Relaxed structures from a DFT study of these cases:
- SiH4 adsorbed on Si0.5Ge0.5(100)-(2×1), with one Cl on each dimer atom
- the reaction Cl* + SiH4 → H* + SiH3Cl on Si0.5Ge0.5(100)-(2×1), with one Cl on each dimer atom
- the reaction SiH4 → SiH3* + H* (opening one of the surface's Si-Ge bonds) on Si0.5Ge0.5(100)-(2×1), with one Cl on each dimer atom

They can include metastable forms and reference structures, such as a clean host or a free molecule. Learned potentials proposed many of the starting structures, and made any amorphous part.

A slab (Cl8Ge28H20Si29), relaxed in r2SCAN+rVV10 with the first 32 atoms held:
85
Lattice="11.0667 0 0 0 11.0667 0 0 0 27.5" pbc="T T F"
H 3.596 0.844 6.008
H 9.13 0.837 6.006
H 4.704 1.918 6.013
H 10.255 1.961 6.027
H 0.814 3.578 6.035
H 6.37 3.603 6.013
H 1.926 4.693 6.019
H 7.489 4.716 6.039
H 9.122 6.337 6.039
H 3.593 6.368 6
H 4.722 7.494 6.027
H 10.248 7.492 6.04
H 0.82 9.111 6.042
H 6.348 9.117 6.04
H 1.931 10.231 6.012
H 7.464 10.232 6.009
Ge 2.767 0 6.954
Ge 8.3 0 6.954
Si 0 2.767 6.954
Ge 5.533 2.767 6.954
Ge 2.767 5.533 6.954
Si 8.3 5.533 6.954
Si 0 8.3 6.954
Si 5.533 8.3 6.954
Si 1.383 1.383 8.337
Ge 6.917 1.383 8.337
Si 4.15 4.15 8.337
Ge 9.683 4.15 8.337
Si 1.383 6.917 8.337
Si 6.917 6.917 8.337
Ge 4.15 9.683 8.337
Ge 9.683 9.683 8.337
Si 2.725 2.804 9.667
Si 0.046 5.514 9.697
Ge 5.537 5.533 9.717
Ge 2.753 8.28 9.735
Si 8.258 8.301 9.682
Si 5.546 11.047 9.709
Ge 0.001 0.044 9.757
Ge 8.331 2.743 9.779
Ge 4.114 1.382 10.985
Ge 9.659 6.897 10.986
Si 1.365 4.126 11.119
Si 6.938 4.163 11.061
Si 1.4 9.701 11.058
Si 9.714 1.4 11.215
Ge 4.164 6.923 11.208
Ge 6.904 9.665 11.156
Ge 5.538 2.772 12.366
Si 8.281 5.54 12.375
Ge 11.053 8.321 12.363
Si 2.769 11.056 12.373
Si 0.033 2.767 12.564
Ge 2.728 5.492 12.587
Si 5.538 8.307 12.629
Ge 8.337 11.061 12.613
Si 1.434 1.296 13.818
Si 6.969 6.846 13.846
Si 4.104 9.769 13.845
Ge 6.834 1.416 13.927
Ge 4.22 4.1 13.927
Ge 9.654 4.229 13.863
Ge 1.295 6.964 13.915
Si 9.772 9.627 13.892
Si 5.013 0.447 15.126
Ge 3.27 2.183 15.103
Ge 7.76 3.327 15.132
Si 6.036 5.095 15.121
Si 10.551 6.036 15.147
Ge 8.814 7.778 15.087
Ge 2.248 8.88 15.088
Si 0.482 10.607 15.072
Cl 11.057 0.068 16.987
Cl 5.542 5.62 17.037
Cl 5.492 11.006 17.049
Cl 2.706 2.683 17.132
Cl 11.023 5.536 17.073
Cl 8.256 8.315 17.107
Cl 2.752 8.397 17.134
Cl 8.27 2.851 17.178
H 2.883 5.889 18.973
H 1.438 4.109 19.742
Si 2.673 4.877 20.034
H 3.831 3.954 20.077
H 2.53 5.556 21.344

A slab (Cl8Ge28H20Si29), relaxed in r2SCAN+rVV10 with the first 32 atoms held:
85
Lattice="11.0667 0 0 0 11.0667 0 0 0 27.5" pbc="T T F"
H 3.596 0.844 6.008
H 9.13 0.837 6.006
H 4.704 1.918 6.013
H 10.255 1.961 6.027
H 0.814 3.578 6.035
H 6.37 3.603 6.013
H 1.926 4.693 6.019
H 7.489 4.716 6.039
H 9.122 6.337 6.039
H 3.593 6.368 6
H 4.722 7.494 6.027
H 10.248 7.492 6.04
H 0.82 9.111 6.042
H 6.348 9.117 6.04
H 1.931 10.231 6.012
H 7.464 10.232 6.009
Ge 2.767 0 6.954
Ge 8.3 0 6.954
Si 0 2.767 6.954
Ge 5.533 2.767 6.954
Ge 2.767 5.533 6.954
Si 8.3 5.533 6.954
Si 0 8.3 6.954
Si 5.533 8.3 6.954
Si 1.383 1.383 8.337
Ge 6.917 1.383 8.337
Si 4.15 4.15 8.337
Ge 9.683 4.15 8.337
Si 1.383 6.917 8.337
Si 6.917 6.917 8.337
Ge 4.15 9.683 8.337
Ge 9.683 9.683 8.337
Si 2.725 2.804 9.668
Si 0.047 5.513 9.697
Ge 5.537 5.533 9.717
Ge 2.753 8.281 9.735
Si 8.258 8.301 9.682
Si 5.546 11.048 9.71
Ge 0.001 0.044 9.757
Ge 8.331 2.743 9.779
Ge 4.113 1.383 10.987
Ge 9.66 6.897 10.987
Si 1.366 4.126 11.121
Si 6.937 4.163 11.061
Si 1.401 9.702 11.059
Si 9.715 1.401 11.215
Ge 4.163 6.923 11.208
Ge 6.904 9.664 11.156
Ge 5.536 2.775 12.367
Si 8.281 5.54 12.374
Ge 11.055 8.322 12.363
Si 2.769 11.056 12.376
Si 0.034 2.766 12.565
Ge 2.729 5.491 12.59
Si 5.537 8.307 12.629
Ge 8.337 11.061 12.611
Si 1.433 1.296 13.825
Si 6.968 6.845 13.845
Si 4.103 9.768 13.847
Ge 6.832 1.415 13.923
Ge 4.219 4.1 13.934
Ge 9.654 4.229 13.863
Ge 1.295 6.964 13.917
Si 9.774 9.63 13.891
Si 5.014 0.447 15.127
Ge 3.269 2.183 15.111
Ge 7.761 3.323 15.129
Si 6.04 5.094 15.126
Si 10.548 6.039 15.147
Ge 8.812 7.781 15.079
Ge 2.249 8.877 15.092
Si 0.482 10.605 15.08
Cl 11.056 0.054 16.999
Cl 5.57 5.628 17.045
Cl 5.496 11.005 17.049
Cl 2.716 2.69 17.139
Cl 11.004 5.554 17.08
Cl 8.249 8.335 17.095
Cl 2.753 8.39 17.137
Cl 8.277 2.828 17.167
H 8.392 5.311 19.241
H 6.923 7.111 19.917
H 9.326 7.382 20.084
Si 8.204 6.421 20.204
H 8.166 5.879 21.584

A slab (Cl8Ge28H20Si29), relaxed in r2SCAN+rVV10 with the first 32 atoms held:
85
Lattice="11.0667 0 0 0 11.0667 0 0 0 27.5" pbc="T T F"
H 3.596 0.844 6.008
H 9.13 0.837 6.006
H 4.704 1.918 6.013
H 10.255 1.961 6.027
H 0.814 3.578 6.035
H 6.37 3.603 6.013
H 1.926 4.693 6.019
H 7.489 4.716 6.039
H 9.122 6.337 6.039
H 3.593 6.368 6
H 4.722 7.494 6.027
H 10.248 7.492 6.04
H 0.82 9.111 6.042
H 6.348 9.117 6.04
H 1.931 10.231 6.012
H 7.464 10.232 6.009
Ge 2.767 0 6.954
Ge 8.3 0 6.954
Si 0 2.767 6.954
Ge 5.533 2.767 6.954
Ge 2.767 5.533 6.954
Si 8.3 5.533 6.954
Si 0 8.3 6.954
Si 5.533 8.3 6.954
Si 1.383 1.383 8.337
Ge 6.917 1.383 8.337
Si 4.15 4.15 8.337
Ge 9.683 4.15 8.337
Si 1.383 6.917 8.337
Si 6.917 6.917 8.337
Ge 4.15 9.683 8.337
Ge 9.683 9.683 8.337
Si 2.725 2.804 9.668
Si 0.047 5.514 9.697
Ge 5.537 5.533 9.717
Ge 2.753 8.28 9.735
Si 8.258 8.302 9.682
Si 5.546 11.048 9.709
Ge 0.002 0.043 9.757
Ge 8.331 2.743 9.779
Ge 4.113 1.382 10.986
Ge 9.66 6.898 10.986
Si 1.366 4.126 11.12
Si 6.937 4.163 11.06
Si 1.4 9.702 11.059
Si 9.715 1.4 11.215
Ge 4.163 6.922 11.208
Ge 6.904 9.665 11.156
Ge 5.537 2.773 12.367
Si 8.28 5.54 12.372
Ge 11.054 8.321 12.365
Si 2.769 11.056 12.376
Si 0.035 2.766 12.565
Ge 2.729 5.491 12.589
Si 5.537 8.307 12.628
Ge 8.337 11.061 12.612
Si 1.434 1.296 13.825
Si 6.969 6.846 13.843
Si 4.104 9.768 13.847
Ge 6.833 1.416 13.925
Ge 4.218 4.098 13.932
Ge 9.654 4.229 13.859
Ge 1.296 6.964 13.917
Si 9.773 9.629 13.893
Si 5.017 0.444 15.128
Ge 3.271 2.181 15.113
Ge 7.761 3.328 15.128
Si 6.037 5.096 15.12
Si 10.55 6.036 15.145
Ge 8.814 7.778 15.082
Ge 2.248 8.88 15.093
Si 0.48 10.607 15.079
Cl 11.04 0.061 16.994
Cl 5.552 5.626 17.037
Cl 5.509 10.996 17.046
Cl 2.717 2.683 17.141
Cl 11.012 5.54 17.074
Cl 8.246 8.303 17.105
Cl 2.755 8.397 17.139
Cl 8.274 2.85 17.172
H 8.33 0.325 18.93
H 7.212 9.488 19.913
H 9.628 9.646 19.989
Si 8.362 10.414 20.042
H 8.273 0.065 21.336

A slab (Cl8Ge28H20Si29), relaxed in r2SCAN+rVV10 with the first 32 atoms held:
85
Lattice="11.0667 0 0 0 11.0667 0 0 0 27.5" pbc="T T F"
H 3.596 0.844 6.008
H 9.13 0.837 6.006
H 4.704 1.918 6.013
H 10.255 1.961 6.027
H 0.814 3.578 6.035
H 6.37 3.603 6.013
H 1.926 4.693 6.019
H 7.489 4.716 6.039
H 9.122 6.337 6.039
H 3.593 6.368 6
H 4.722 7.494 6.027
H 10.248 7.492 6.04
H 0.82 9.111 6.042
H 6.348 9.117 6.04
H 1.931 10.231 6.012
H 7.464 10.232 6.009
Ge 2.767 0 6.954
Ge 8.3 0 6.954
Si 0 2.767 6.954
Ge 5.533 2.767 6.954
Ge 2.767 5.533 6.954
Si 8.3 5.533 6.954
Si 0 8.3 6.954
Si 5.533 8.3 6.954
Si 1.383 1.383 8.337
Ge 6.917 1.383 8.337
Si 4.15 4.15 8.337
Ge 9.683 4.15 8.337
Si 1.383 6.917 8.337
Si 6.917 6.917 8.337
Ge 4.15 9.683 8.337
Ge 9.683 9.683 8.337
Si 2.724 2.805 9.667
Si 0.047 5.514 9.697
Ge 5.537 5.533 9.717
Ge 2.752 8.281 9.736
Si 8.259 8.301 9.682
Si 5.546 11.047 9.709
Ge 0.001 0.043 9.757
Ge 8.331 2.743 9.779
Ge 4.113 1.382 10.985
Ge 9.66 6.898 10.987
Si 1.365 4.126 11.12
Si 6.937 4.164 11.06
Si 1.399 9.702 11.061
Si 9.715 1.4 11.216
Ge 4.163 6.923 11.208
Ge 6.904 9.665 11.156
Ge 5.537 2.773 12.364
Si 8.281 5.541 12.373
Ge 11.053 8.321 12.366
Si 2.769 11.057 12.377
Si 0.034 2.766 12.566
Ge 2.728 5.492 12.588
Si 5.537 8.307 12.628
Ge 8.338 11.06 12.613
Si 1.434 1.297 13.827
Si 6.97 6.847 13.844
Si 4.103 9.768 13.847
Ge 6.832 1.415 13.923
Ge 4.217 4.097 13.928
Ge 9.653 4.229 13.862
Ge 1.295 6.963 13.918
Si 9.773 9.628 13.896
Si 5.016 0.445 15.127
Ge 3.272 2.183 15.114
Ge 7.758 3.325 15.128
Si 6.036 5.094 15.114
Si 10.549 6.035 15.149
Ge 8.813 7.779 15.09
Ge 2.248 8.879 15.094
Si 0.481 10.608 15.08
Cl 11.05 0.07 16.995
Cl 5.544 5.63 17.029
Cl 5.503 10.999 17.045
Cl 2.736 2.693 17.146
Cl 11.013 5.536 17.076
Cl 8.253 8.309 17.111
Cl 2.757 8.393 17.139
Cl 8.262 2.847 17.175
H 8.509 5.558 19.236
H 6.533 4.41 20.04
H 6.581 6.827 19.961
Si 7.39 5.608 20.205
H 7.929 5.645 21.585

A slab (Cl8Ge28H20Si29), relaxed in r2SCAN+rVV10 with the first 32 atoms held:
85
Lattice="11.0667 0 0 0 11.0667 0 0 0 27.5" pbc="T T F"
H 3.596 0.844 6.008
H 9.13 0.837 6.006
H 4.704 1.918 6.013
H 10.255 1.961 6.027
H 0.814 3.578 6.035
H 6.37 3.603 6.013
H 1.926 4.693 6.019
H 7.489 4.716 6.039
H 9.122 6.337 6.039
H 3.593 6.368 6
H 4.722 7.494 6.027
H 10.248 7.492 6.04
H 0.82 9.111 6.042
H 6.348 9.117 6.04
H 1.931 10.231 6.012
H 7.464 10.232 6.009
Ge 2.767 0 6.954
Ge 8.3 0 6.954
Si 0 2.767 6.954
Ge 5.533 2.767 6.954
Ge 2.767 5.533 6.954
Si 8.3 5.533 6.954
Si 0 8.3 6.954
Si 5.533 8.3 6.954
Si 1.383 1.383 8.337
Ge 6.917 1.383 8.337
Si 4.15 4.15 8.337
Ge 9.683 4.15 8.337
Si 1.383 6.917 8.337
Si 6.917 6.917 8.337
Ge 4.15 9.683 8.337
Ge 9.683 9.683 8.337
Si 2.725 2.805 9.667
Si 0.047 5.514 9.697
Ge 5.536 5.533 9.717
Ge 2.753 8.281 9.735
Si 8.259 8.301 9.682
Si 5.546 11.048 9.709
Ge 0.001 0.043 9.757
Ge 8.331 2.743 9.779
Ge 4.114 1.383 10.986
Ge 9.66 6.897 10.987
Si 1.366 4.126 11.121
Si 6.937 4.163 11.06
Si 1.4 9.701 11.059
Si 9.715 1.401 11.215
Ge 4.162 6.923 11.208
Ge 6.905 9.665 11.156
Ge 5.537 2.774 12.366
Si 8.28 5.539 12.373
Ge 11.055 8.32 12.366
Si 2.77 11.057 12.374
Si 0.034 2.766 12.565
Ge 2.728 5.492 12.59
Si 5.537 8.307 12.628
Ge 8.337 11.061 12.612
Si 1.434 1.296 13.823
Si 6.968 6.845 13.843
Si 4.104 9.769 13.845
Ge 6.833 1.415 13.925
Ge 4.219 4.098 13.932
Ge 9.653 4.229 13.862
Ge 1.295 6.963 13.92
Si 9.774 9.629 13.893
Si 5.015 0.446 15.127
Ge 3.269 2.182 15.11
Ge 7.761 3.324 15.13
Si 6.039 5.094 15.122
Si 10.547 6.036 15.149
Ge 8.811 7.78 15.082
Ge 2.25 8.88 15.092
Si 0.481 10.608 15.079
Cl 11.043 0.074 16.991
Cl 5.558 5.623 17.04
Cl 5.499 11.005 17.048
Cl 2.716 2.687 17.139
Cl 11.002 5.537 17.079
Cl 8.23 8.324 17.096
Cl 2.778 8.393 17.132
Cl 8.273 2.841 17.174
H 0.154 8.342 18.907
H 9.492 9.739 19.865
Si 10.307 8.516 20.059
H 9.415 7.339 20.171
H 0.036 8.651 21.303

A slab (Cl8Ge28H20Si29), relaxed in r2SCAN+rVV10 with the first 32 atoms held:
85
Lattice="11.0667 0 0 0 11.0667 0 0 0 27.5" pbc="T T F"
H 3.596 0.844 6.008
H 9.13 0.837 6.006
H 4.704 1.918 6.013
H 10.255 1.961 6.027
H 0.814 3.578 6.035
H 6.37 3.603 6.013
H 1.926 4.693 6.019
H 7.489 4.716 6.039
H 9.122 6.337 6.039
H 3.593 6.368 6
H 4.722 7.494 6.027
H 10.248 7.492 6.04
H 0.82 9.111 6.042
H 6.348 9.117 6.04
H 1.931 10.231 6.012
H 7.464 10.232 6.009
Ge 2.767 0 6.954
Ge 8.3 0 6.954
Si 0 2.767 6.954
Ge 5.533 2.767 6.954
Ge 2.767 5.533 6.954
Si 8.3 5.533 6.954
Si 0 8.3 6.954
Si 5.533 8.3 6.954
Si 1.383 1.383 8.337
Ge 6.917 1.383 8.337
Si 4.15 4.15 8.337
Ge 9.683 4.15 8.337
Si 1.383 6.917 8.337
Si 6.917 6.917 8.337
Ge 4.15 9.683 8.337
Ge 9.683 9.683 8.337
Si 2.725 2.805 9.668
Si 0.047 5.513 9.697
Ge 5.537 5.533 9.717
Ge 2.753 8.28 9.735
Si 8.259 8.301 9.682
Si 5.546 11.048 9.71
Ge 0.001 0.043 9.757
Ge 8.331 2.743 9.779
Ge 4.113 1.383 10.987
Ge 9.66 6.897 10.987
Si 1.366 4.126 11.12
Si 6.937 4.163 11.061
Si 1.4 9.701 11.059
Si 9.715 1.401 11.215
Ge 4.163 6.922 11.208
Ge 6.904 9.664 11.156
Ge 5.536 2.775 12.368
Si 8.28 5.539 12.374
Ge 11.055 8.32 12.364
Si 2.769 11.056 12.376
Si 0.035 2.766 12.565
Ge 2.729 5.491 12.591
Si 5.536 8.306 12.628
Ge 8.337 11.061 12.611
Si 1.434 1.296 13.824
Si 6.968 6.845 13.845
Si 4.103 9.767 13.847
Ge 6.833 1.414 13.924
Ge 4.219 4.099 13.935
Ge 9.654 4.228 13.862
Ge 1.295 6.963 13.919
Si 9.774 9.629 13.891
Si 5.015 0.444 15.127
Ge 3.27 2.181 15.112
Ge 7.762 3.323 15.129
Si 6.04 5.094 15.126
Si 10.547 6.037 15.148
Ge 8.813 7.78 15.079
Ge 2.248 8.878 15.094
Si 0.481 10.606 15.078
Cl 11.049 0.063 16.994
Cl 5.567 5.628 17.044
Cl 5.499 10.998 17.047
Cl 2.717 2.686 17.141
Cl 11 5.548 17.081
Cl 8.25 8.329 17.096
Cl 2.757 8.39 17.139
Cl 8.276 2.833 17.17
H 8.274 5.306 19.278
H 7.088 7.293 19.987
H 9.509 7.261 20.003
Si 8.287 6.452 20.217
H 8.268 5.949 21.612

A slab (Cl7Ge28H17Si28), relaxed in r2SCAN+rVV10 with the first 32 atoms held:
80
Lattice="11.0667 0 0 0 11.0667 0 0 0 27.5" pbc="T T F"
H 3.596 0.844 6.008
H 9.13 0.837 6.006
H 4.704 1.918 6.013
H 10.255 1.961 6.027
H 0.814 3.578 6.035
H 6.37 3.603 6.013
H 1.926 4.693 6.019
H 7.489 4.716 6.039
H 9.122 6.337 6.039
H 3.593 6.368 6
H 4.722 7.494 6.027
H 10.248 7.492 6.04
H 0.82 9.111 6.042
H 6.348 9.117 6.04
H 1.931 10.231 6.012
H 7.464 10.232 6.009
Ge 2.767 0 6.954
Ge 8.3 0 6.954
Si 0 2.767 6.954
Ge 5.533 2.767 6.954
Ge 2.767 5.533 6.954
Si 8.3 5.533 6.954
Si 0 8.3 6.954
Si 5.533 8.3 6.954
Si 1.383 1.383 8.337
Ge 6.917 1.383 8.337
Si 4.15 4.15 8.337
Ge 9.683 4.15 8.337
Si 1.383 6.917 8.337
Si 6.917 6.917 8.337
Ge 4.15 9.683 8.337
Ge 9.683 9.683 8.337
Si 2.725 2.805 9.666
Si 0.046 5.515 9.698
Ge 5.536 5.535 9.716
Ge 2.754 8.278 9.737
Si 8.258 8.302 9.681
Si 5.547 11.047 9.708
Ge 0 0.043 9.756
Ge 8.332 2.743 9.781
Ge 4.116 1.383 10.982
Ge 9.659 6.9 10.988
Si 1.366 4.127 11.118
Si 6.936 4.164 11.06
Si 1.399 9.7 11.056
Si 9.715 1.398 11.218
Ge 4.164 6.921 11.214
Ge 6.905 9.664 11.156
Ge 5.534 2.778 12.363
Si 8.278 5.542 12.374
Ge 11.051 8.327 12.367
Si 2.77 11.055 12.365
Si 0.042 2.762 12.563
Ge 2.732 5.482 12.594
Si 5.538 8.31 12.632
Ge 8.333 11.06 12.617
Si 1.462 1.305 13.818
Si 4.101 9.775 13.842
Ge 6.821 1.415 13.922
Ge 4.206 4.069 13.941
Ge 9.653 4.224 13.853
Si 6.967 6.847 13.851
Ge 1.297 6.963 13.911
Si 9.772 9.632 13.904
Si 4.987 0.468 15.125
Ge 7.758 3.325 15.121
Si 6.026 5.087 15.113
Si 10.551 6.03 15.137
Ge 8.816 7.775 15.093
Ge 2.248 8.879 15.085
Si 0.493 10.621 15.064
Ge 3.246 2.187 15.166
H 2.832 2.526 16.599
Cl 0.048 0.121 16.989
Cl 5.534 5.602 17.037
Cl 5.519 10.982 17.03
Cl 11.032 5.514 17.061
Cl 8.275 8.305 17.122
Cl 2.748 8.394 17.136
Cl 8.272 2.85 17.169

A slab (Cl8Ge28H20Si29), relaxed in r2SCAN+rVV10 with the first 32 atoms held:
85
Lattice="11.0667 0 0 0 11.0667 0 0 0 27.5" pbc="T T F"
H 3.596 0.844 6.008
H 9.13 0.837 6.005
H 4.705 1.918 6.013
H 10.255 1.961 6.027
H 0.814 3.578 6.035
H 6.37 3.603 6.013
H 1.926 4.693 6.019
H 7.489 4.716 6.039
H 9.122 6.337 6.039
H 3.593 6.367 6
H 4.722 7.495 6.027
H 10.248 7.492 6.04
H 0.82 9.111 6.042
H 6.348 9.117 6.04
H 1.931 10.231 6.012
H 7.464 10.232 6.009
Ge 2.767 0 6.954
Ge 8.3 0 6.954
Si 0 2.767 6.954
Ge 5.533 2.767 6.954
Ge 2.767 5.533 6.954
Si 8.3 5.533 6.954
Si 0 8.3 6.954
Si 5.533 8.3 6.954
Si 1.383 1.383 8.337
Ge 6.917 1.383 8.337
Si 4.15 4.15 8.337
Ge 9.683 4.15 8.337
Si 1.383 6.917 8.337
Si 6.917 6.917 8.337
Ge 4.15 9.683 8.337
Ge 9.683 9.683 8.337
Si 2.725 2.806 9.667
Si 0.047 5.514 9.698
Ge 5.536 5.533 9.717
Ge 2.752 8.28 9.736
Si 8.259 8.301 9.682
Si 5.547 11.048 9.709
Ge 0.002 0.043 9.757
Ge 8.331 2.742 9.78
Ge 4.115 1.384 10.984
Ge 9.66 6.898 10.988
Si 1.366 4.127 11.12
Si 6.937 4.163 11.06
Si 1.399 9.701 11.06
Si 9.715 1.4 11.216
Ge 4.163 6.922 11.208
Ge 6.905 9.665 11.156
Ge 5.537 2.775 12.366
Si 8.28 5.54 12.373
Ge 11.054 8.321 12.369
Si 2.771 11.057 12.372
Si 0.035 2.766 12.564
Ge 2.728 5.493 12.591
Si 5.537 8.306 12.628
Ge 8.339 11.06 12.614
Si 1.436 1.296 13.82
Si 6.969 6.845 13.845
Si 4.104 9.769 13.843
Ge 6.833 1.415 13.923
Ge 4.219 4.099 13.932
Ge 9.653 4.229 13.86
Ge 1.295 6.964 13.923
Si 9.773 9.628 13.899
Si 5.016 0.445 15.125
Ge 3.271 2.181 15.11
Ge 7.761 3.324 15.13
Si 6.038 5.093 15.123
Ge 8.811 7.777 15.089
Ge 2.253 8.88 15.094
Si 0.483 10.611 15.078
Si 10.549 6.032 15.151
Cl 11.043 0.103 16.983
Cl 5.555 5.617 17.041
Cl 5.504 11.007 17.046
Cl 2.722 2.682 17.141
Cl 11.01 5.514 17.074
Cl 8.215 8.315 17.1
Cl 2.806 8.393 17.127
Cl 8.271 2.843 17.174
H 0.075 8.317 18.645
H 9.627 9.781 19.838
Si 10.613 8.683 19.976
H 9.958 7.504 20.59
H 0.663 9.133 20.842
